Relaxed structures: R-3m Ba3P2O8(0001) on Fd-3m Si(110)

4 cells of Ba3P2O8(0001) on 5 of Si(110), with [1-210] along [001]; the film is strained by −0.6% and −2.6% in the plane and +1.4% along its normal. The learned potential PET-MAD placed the film on the substrate, for up to three pairs of terminations. DFT then relaxed up to 6 Å on each side of the interface, with the rest of the substrate held and the rest of the film rigid, and the same atoms of each slab alone.

The interface (36 Ba, 10 H, 96 O, 24 P and 120 Si atoms), relaxed in r2SCAN+rVV10:
286
Lattice="0 5.431 0 -19.2015 0 0 0 0 60.48" pbc="T T F"
H -19.193 2.223 7.829
H -15.353 2.223 7.829
H -11.513 2.223 7.829
H -7.673 2.223 7.829
H -3.832 2.223 7.829
H -17.27 4.58 7.829
H -13.43 4.58 7.829
H -9.589 4.58 7.829
H -5.749 4.58 7.829
H -1.909 4.58 7.829
Si -17.274 0.02 9.044
Si -13.434 0.02 9.044
Si -9.593 0.02 9.044
Si -5.753 0.02 9.044
Si -1.913 0.02 9.044
Si -19.193 1.355 9.045
Si -15.353 1.355 9.045
Si -11.513 1.355 9.045
Si -7.672 1.355 9.045
Si -3.832 1.355 9.045
Si -19.196 2.723 10.945
Si -15.355 2.723 10.945
Si -11.515 2.723 10.945
Si -7.675 2.723 10.945
Si -3.834 2.723 10.945
Si -17.275 4.077 10.943
Si -13.434 4.077 10.943
Si -9.594 4.077 10.943
Si -5.754 4.077 10.943
Si -1.913 4.077 10.943
Si -17.279 0.004 12.859
Si -13.439 0.004 12.859
Si -9.598 0.004 12.859
Si -5.758 0.004 12.859
Si -1.918 0.004 12.859
Si -19.198 1.359 12.857
Si -15.357 1.359 12.857
Si -11.517 1.359 12.857
Si -7.677 1.359 12.857
Si -3.836 1.359 12.857
Si -15.361 2.716 14.772
Si -11.521 2.716 14.772
Si -7.681 2.716 14.772
Si -3.84 2.716 14.772
Si 0 2.716 14.772
Si -17.281 4.073 14.772
Si -13.441 4.073 14.772
Si -9.601 4.073 14.772
Si -5.76 4.073 14.772
Si -1.92 4.073 14.772
Si -17.281 0 16.692
Si -13.441 0 16.692
Si -9.601 0 16.692
Si -5.76 0 16.692
Si -1.92 0 16.692
Si -15.361 1.358 16.692
Si -11.521 1.358 16.692
Si -7.681 1.358 16.692
Si -3.84 1.358 16.692
Si 0 1.358 16.692
Si -15.361 2.716 18.612
Si -11.521 2.716 18.612
Si -7.681 2.716 18.612
Si -3.84 2.716 18.612
Si 0 2.716 18.612
Si -17.281 4.073 18.612
Si -13.441 4.073 18.612
Si -9.601 4.073 18.612
Si -5.76 4.073 18.612
Si -1.92 4.073 18.612
Si -17.281 0 20.532
Si -13.441 0 20.532
Si -9.601 0 20.532
Si -5.76 0 20.532
Si -1.92 0 20.532
Si -15.361 1.358 20.532
Si -11.521 1.358 20.532
Si -7.681 1.358 20.532
Si -3.84 1.358 20.532
Si 0 1.358 20.532
Si -15.361 2.716 22.453
Si -11.521 2.716 22.453
Si -7.681 2.716 22.453
Si -3.84 2.716 22.453
Si 0 2.716 22.453
Si -17.281 4.073 22.453
Si -13.441 4.073 22.453
Si -9.601 4.073 22.453
Si -5.76 4.073 22.453
Si -1.92 4.073 22.453
Si -17.281 0 24.373
Si -13.441 0 24.373
Si -9.601 0 24.373
Si -5.76 0 24.373
Si -1.92 0 24.373
Si -15.361 1.358 24.373
Si -11.521 1.358 24.373
Si -7.681 1.358 24.373
Si -3.84 1.358 24.373
Si 0 1.358 24.373
Si -19.196 2.712 26.303
Si -15.36 2.687 26.302
Si -11.527 2.713 26.302
Si -7.666 2.719 26.317
Si -3.858 2.716 26.317
Si -17.268 4.065 26.311
Si -13.454 4.067 26.314
Si -9.592 4.077 26.308
Si -5.761 4.101 26.299
Si -1.931 4.071 26.302
Si -9.548 0.074 28.217
Si -1.971 0.064 28.207
Si -19.157 1.272 28.2
Si -11.567 1.283 28.205
Si -5.762 0.029 28.252
Si -15.356 1.315 28.251
Si -7.648 1.469 28.317
Si -3.866 1.46 28.315
Si -17.25 5.327 28.298
Si -13.462 5.321 28.31
Si -19.099 3.021 29.71
Si -15.37 3.133 29.701
Si -11.672 3.06 29.687
Si -5.784 3.63 29.694
Si -9.472 3.745 29.725
Si -2.089 3.727 29.703
Si -7.661 2.488 30.515
Si -3.904 2.484 30.503
Si -17.276 4.267 30.453
Si -13.485 4.291 30.49
Ba -15.623 0.087 33.425
Ba -6.028 0.098 33.404
Ba -10.827 2.768 33.441
Ba -1.233 2.769 33.441
O -8.363 4.04 33.831
O -3.574 4.252 33.834
O -10.99 0.058 33.89
O -1.398 0.06 33.886
O -13.157 1.313 33.865
O -3.563 1.322 33.895
O -17.965 1.542 33.853
O -8.358 1.539 33.889
O -15.795 2.795 33.872
O -6.192 2.798 33.877
O -17.968 4.042 33.864
O -13.16 4.239 33.869
P -12.444 0.062 34.417
P -2.852 0.056 34.415
P -17.248 2.79 34.407
P -7.643 2.803 34.412
Ba -18.839 0.073 35.949
O -17.256 2.783 35.949
O -2.867 0.021 35.956
O -15.619 0.069 36.016
O -12.463 0.061 35.959
Ba -9.236 0.056 35.952
O -6.021 0.086 36.005
Ba -14.048 2.781 35.952
O -10.812 2.784 36.014
O -7.657 2.836 35.952
Ba -4.444 2.804 35.95
O -1.214 2.765 36.016
P -6.039 0.078 37.546
P -15.639 0.068 37.556
P -10.837 2.781 37.555
P -1.237 2.778 37.556
O -17.099 0.068 38.068
O -7.498 0.077 38.062
O -14.919 1.323 38.095
O -5.317 1.333 38.088
O -10.116 1.524 38.091
O -0.515 1.525 38.1
O -12.298 2.781 38.064
O -2.697 2.781 38.067
O -10.117 4.037 38.096
O -0.516 4.037 38.087
O -14.918 4.242 38.093
O -5.319 4.253 38.084
Ba -12.454 0.069 38.632
Ba -2.853 0.069 38.632
Ba -17.254 2.785 38.632
Ba -7.653 2.785 38.632
Ba -18.859 0.067 40.385
Ba -9.258 0.067 40.385
Ba -14.058 2.783 40.385
Ba -4.457 2.783 40.385
O -14.206 0.062 40.948
O -4.606 0.062 40.948
O -16.39 1.323 40.929
O -6.789 1.323 40.929
O -11.581 1.53 40.925
O -1.981 1.53 40.925
O -19.007 2.778 40.948
O -9.406 2.778 40.948
O -11.589 4.038 40.929
O -1.988 4.038 40.929
O -16.382 4.246 40.925
O -6.781 4.246 40.925
P -15.664 0.069 41.472
P -6.063 0.069 41.472
P -10.863 2.784 41.472
P -1.262 2.784 41.472
O -15.676 0.069 43.006
Ba -12.456 0.068 43.04
O -6.076 0.069 43.006
Ba -2.856 0.068 43.04
Ba -17.257 2.784 43.04
O -10.876 2.784 43.006
Ba -7.656 2.784 43.04
O -1.275 2.784 43.006
O -18.831 0.064 43.075
O -9.23 0.064 43.075
O -14.03 2.779 43.075
O -4.43 2.779 43.075
P -18.847 0.066 44.608
P -9.246 0.066 44.608
P -14.046 2.781 44.608
P -4.445 2.781 44.608
O -10.704 0.075 45.13
O -1.103 0.075 45.13
O -15.504 2.79 45.13
O -5.903 2.79 45.13
O -18.128 1.319 45.155
O -8.527 1.319 45.155
O -13.322 1.527 45.154
O -3.721 1.527 45.154
O -13.327 4.035 45.155
O -3.727 4.035 45.155
O -18.123 4.243 45.154
O -8.522 4.243 45.154
Ba -15.654 0.069 45.696
Ba -6.053 0.069 45.696
Ba -10.853 2.785 45.696
Ba -1.253 2.785 45.696
Ba -12.458 0.067 47.45
Ba -2.857 0.067 47.45
Ba -17.258 2.783 47.45
Ba -7.658 2.783 47.45
O -17.407 0.062 48.013
O -7.806 0.062 48.013
O -9.989 1.323 47.994
O -0.388 1.323 47.994
O -14.782 1.53 47.99
O -5.181 1.53 47.99
O -12.606 2.778 48.013
O -3.005 2.778 48.013
O -14.789 4.038 47.994
O -5.189 4.038 47.994
O -9.981 4.246 47.99
O -0.381 4.246 47.99
P -18.864 0.069 48.53
P -9.263 0.069 48.53
P -14.064 2.784 48.53
P -4.463 2.784 48.53
O -18.877 0.068 50.069
Ba -15.667 0.072 50.125
O -12.427 0.06 50.105
O -9.276 0.068 50.069
Ba -6.066 0.072 50.125
O -2.827 0.06 50.105
O -17.228 2.776 50.105
O -14.077 2.783 50.069
Ba -10.867 2.788 50.125
O -7.627 2.776 50.105
O -4.476 2.783 50.069
Ba -1.266 2.788 50.125
P -12.454 0.068 51.646
P -2.853 0.068 51.646
P -17.254 2.783 51.646
P -7.653 2.783 51.646
O -13.909 0.068 52.167
O -4.308 0.068 52.167
O -11.743 1.32 52.199
O -2.142 1.32 52.199
O -16.54 1.536 52.208
O -6.939 1.536 52.208
O -18.709 2.783 52.167
O -9.108 2.783 52.167
O -16.544 4.035 52.199
O -6.943 4.035 52.199
O -11.739 4.252 52.208
O -2.139 4.252 52.208
Ba -18.872 0.069 52.643
Ba -9.271 0.069 52.643
Ba -14.071 2.784 52.643
Ba -4.47 2.784 52.643

The strained slab of R-3m Ba3P2O8(0001) alone (36 Ba, 96 O and 24 P atoms), relaxed in r2SCAN+rVV10:
156
Lattice="0 5.431 0 -19.2015 0 0 0 0 33.6" pbc="T T F"
Ba -15.631 0.062 7.209
Ba -6.03 0.062 7.209
Ba -10.83 2.778 7.209
Ba -1.23 2.778 7.209
O -13.163 1.312 7.621
O -3.562 1.312 7.621
O -17.962 1.527 7.619
O -8.361 1.527 7.619
O -17.963 4.028 7.621
O -8.362 4.028 7.621
O -13.161 4.243 7.619
O -3.561 4.243 7.62
O -10.994 0.063 7.663
O -1.393 0.063 7.663
O -15.794 2.779 7.662
O -6.193 2.779 7.662
P -12.451 0.062 8.181
P -2.85 0.062 8.181
P -17.251 2.778 8.18
P -7.65 2.778 8.18
Ba -18.834 0.064 9.713
O -12.482 0.061 9.722
Ba -9.233 0.064 9.713
O -2.882 0.061 9.722
O -17.283 2.776 9.721
Ba -14.034 2.779 9.713
O -7.682 2.776 9.722
Ba -4.433 2.778 9.713
O -15.63 0.061 9.772
O -6.029 0.062 9.772
O -10.829 2.777 9.772
O -1.229 2.777 9.772
P -15.641 0.062 11.312
P -6.041 0.062 11.312
P -10.841 2.778 11.312
P -1.24 2.778 11.312
O -17.099 0.062 11.83
O -7.498 0.062 11.83
O -14.919 1.318 11.847
O -5.318 1.318 11.847
O -10.118 1.522 11.847
O -0.518 1.522 11.847
O -12.299 2.778 11.829
O -2.698 2.778 11.83
O -10.119 4.034 11.847
O -0.518 4.034 11.847
O -14.919 4.237 11.847
O -5.318 4.237 11.847
Ba -12.455 0.063 12.389
Ba -2.854 0.063 12.389
Ba -17.256 2.778 12.389
Ba -7.655 2.778 12.389
Ba -18.86 0.061 14.142
Ba -9.26 0.061 14.142
Ba -14.06 2.776 14.142
Ba -4.459 2.776 14.142
O -14.208 0.056 14.705
O -4.607 0.056 14.705
O -16.391 1.316 14.687
O -6.791 1.316 14.687
O -11.583 1.524 14.682
O -1.982 1.524 14.682
O -19.008 2.772 14.705
O -9.408 2.772 14.705
O -11.591 4.032 14.687
O -1.99 4.032 14.687
O -16.384 4.24 14.682
O -6.783 4.24 14.682
P -15.665 0.063 15.229
P -6.065 0.063 15.229
P -10.865 2.778 15.229
P -1.264 2.778 15.229
O -18.833 0.057 16.832
O -15.678 0.063 16.763
Ba -12.458 0.062 16.797
O -9.232 0.057 16.832
O -6.077 0.063 16.763
Ba -2.857 0.062 16.797
Ba -17.259 2.777 16.797
O -14.032 2.773 16.832
O -10.878 2.778 16.763
Ba -7.658 2.777 16.797
O -4.432 2.773 16.832
O -1.277 2.778 16.763
P -18.848 0.059 18.366
P -9.248 0.059 18.366
P -14.048 2.775 18.366
P -4.447 2.775 18.366
O -10.705 0.068 18.887
O -1.105 0.068 18.887
O -18.13 1.313 18.912
O -8.529 1.313 18.912
O -13.324 1.521 18.911
O -3.723 1.521 18.911
O -15.506 2.784 18.887
O -5.905 2.784 18.887
O -13.329 4.029 18.912
O -3.728 4.029 18.912
O -18.124 4.236 18.911
O -8.524 4.236 18.911
Ba -15.655 0.063 19.453
Ba -6.055 0.063 19.453
Ba -10.855 2.778 19.453
Ba -1.254 2.778 19.453
Ba -12.46 0.061 21.207
Ba -2.859 0.061 21.207
Ba -17.26 2.776 21.207
Ba -7.66 2.776 21.207
O -14.783 1.524 21.747
O -5.183 1.524 21.747
O -9.983 4.24 21.747
O -0.382 4.24 21.747
O -17.408 0.056 21.77
O -7.808 0.056 21.77
O -9.991 1.316 21.752
O -0.39 1.316 21.752
O -12.608 2.772 21.77
O -3.007 2.772 21.77
O -14.791 4.032 21.752
O -5.191 4.032 21.752
P -18.866 0.063 22.287
P -9.265 0.063 22.287
P -14.065 2.778 22.287
P -4.465 2.778 22.287
O -18.879 0.061 23.826
O -9.278 0.061 23.826
O -14.078 2.777 23.826
O -4.478 2.777 23.826
Ba -15.669 0.066 23.883
O -12.429 0.054 23.862
Ba -6.068 0.066 23.883
O -2.828 0.054 23.862
O -17.23 2.769 23.862
Ba -10.868 2.782 23.883
O -7.629 2.769 23.862
Ba -1.268 2.782 23.883
P -12.456 0.061 25.404
P -2.855 0.061 25.404
P -17.256 2.777 25.404
P -7.655 2.777 25.404
O -13.91 0.061 25.925
O -4.31 0.061 25.925
O -18.711 2.777 25.925
O -9.11 2.777 25.925
O -11.745 1.313 25.957
O -2.144 1.313 25.957
O -16.542 1.53 25.965
O -6.941 1.53 25.965
O -16.545 4.029 25.957
O -6.945 4.029 25.957
O -11.741 4.245 25.965
O -2.141 4.245 25.965
Ba -18.873 0.062 26.4
Ba -9.273 0.062 26.4
Ba -14.073 2.778 26.4
Ba -4.472 2.778 26.4
